Relaxed point defects in HfNiPd2 (P63/mmc)

Each is one defect in a periodic cell, named by the atoms that it adds and removes. Nearby atoms may have rearranged, and its site needn't be the most stable one. Unless it was free, the lattice is the bulk crystal's, which may come from another functional.

One Ni vacancy (Hf18Ni17Pd36), relaxed in r2SCAN:
71
Lattice="-8.2858 -4.7838 0 8.2858 -4.7838 0 0 0 13.4372" pbc="T T T"
Pd -1.388 -8.76 1.141
Pd 2.762 -6.403 1.146
Pd -6.882 -3.984 1.15
Pd -4.166 -3.984 1.15
Pd -1.374 -3.976 1.141
Pd 1.371 -3.979 1.138
Pd 4.153 -3.979 1.138
Pd -2.773 -6.387 1.153
Pd 0.011 -1.603 1.153
Hf -0.001 -6.378 1.327
Hf -2.761 -1.594 1.327
Hf -5.524 -6.369 1.437
Hf 0.021 -9.546 3.359
Ni -1.445 -7.222 3.359
Ni 1.463 -7.2 3.359
Ni 4.061 -7.2 3.359
Hf -2.783 -4.762 3.359
Hf 2.762 -4.782 3.359
Ni -0.034 -4.707 3.359
Ni 5.558 -4.707 3.359
Ni 1.219 -2.506 3.359
Ni 4.305 -2.506 3.359
Ni -1.317 -2.439 3.359
Hf -5.524 -6.369 5.281
Hf -0.001 -6.378 5.392
Hf -2.761 -1.594 5.392
Pd -1.388 -8.76 5.577
Pd -2.773 -6.387 5.565
Pd 2.762 -6.403 5.572
Pd -6.882 -3.984 5.569
Pd -4.166 -3.984 5.569
Pd -1.374 -3.976 5.577
Pd 1.371 -3.979 5.581
Pd 4.153 -3.979 5.581
Pd 0.011 -1.603 5.565
Pd -4.16 -5.59 7.847
Pd 2.762 -3.169 7.847
Pd 1.398 -0.806 7.847
Pd -0.003 -7.961 7.868
Pd -1.372 -5.591 7.856
Pd 1.369 -5.59 7.863
Pd 4.155 -5.59 7.863
Pd -2.759 -3.177 7.868
Pd -1.39 -0.807 7.856
Hf -5.524 -3.193 8.047
Hf 0.002 -3.19 8.039
Hf 5.522 -3.19 8.039
Ni -1.308 -7.132 10.078
Ni 1.296 -7.129 10.078
Ni -5.524 -4.888 10.078
Ni -0.005 -4.88 10.078
Ni 5.529 -4.88 10.078
Hf -2.772 -4.793 10.078
Hf 2.762 -4.776 10.078
Ni -4.058 -2.345 10.078
Ni -1.454 -2.348 10.078
Ni 1.465 -2.347 10.078
Ni 4.059 -2.347 10.078
Hf 0.01 -0.01 10.078
Hf -5.524 -3.193 12.109
Hf 0.002 -3.19 12.117
Hf 5.522 -3.19 12.117
Pd -0.003 -7.961 12.288
Pd -4.16 -5.59 12.309
Pd -1.372 -5.591 12.299
Pd 1.369 -5.59 12.293
Pd 4.155 -5.59 12.293
Pd -2.759 -3.177 12.288
Pd 2.762 -3.169 12.308
Pd -1.39 -0.807 12.299
Pd 1.398 -0.806 12.309
